Relaxed crystal structures

N4Te6 (F-43m), no spin, relaxed in r2SCAN+rVV10:
{"group": "F-43m", "cell": {"a": 10.065}, "sites": [["Te", "24f", 0.2448, 0, 0], ["N", "16e", 0.1119, 0.1119, 0.1119]]}

N8Te6 (Fm-3m), no spin, relaxed in r2SCAN+rVV10:
{"group": "Fm-3m", "cell": {"a": 10.481}, "sites": [["Te", "24e", 0.2178, 0, 0], ["N", "32f", 0.1256, 0.1256, 0.1256]]}
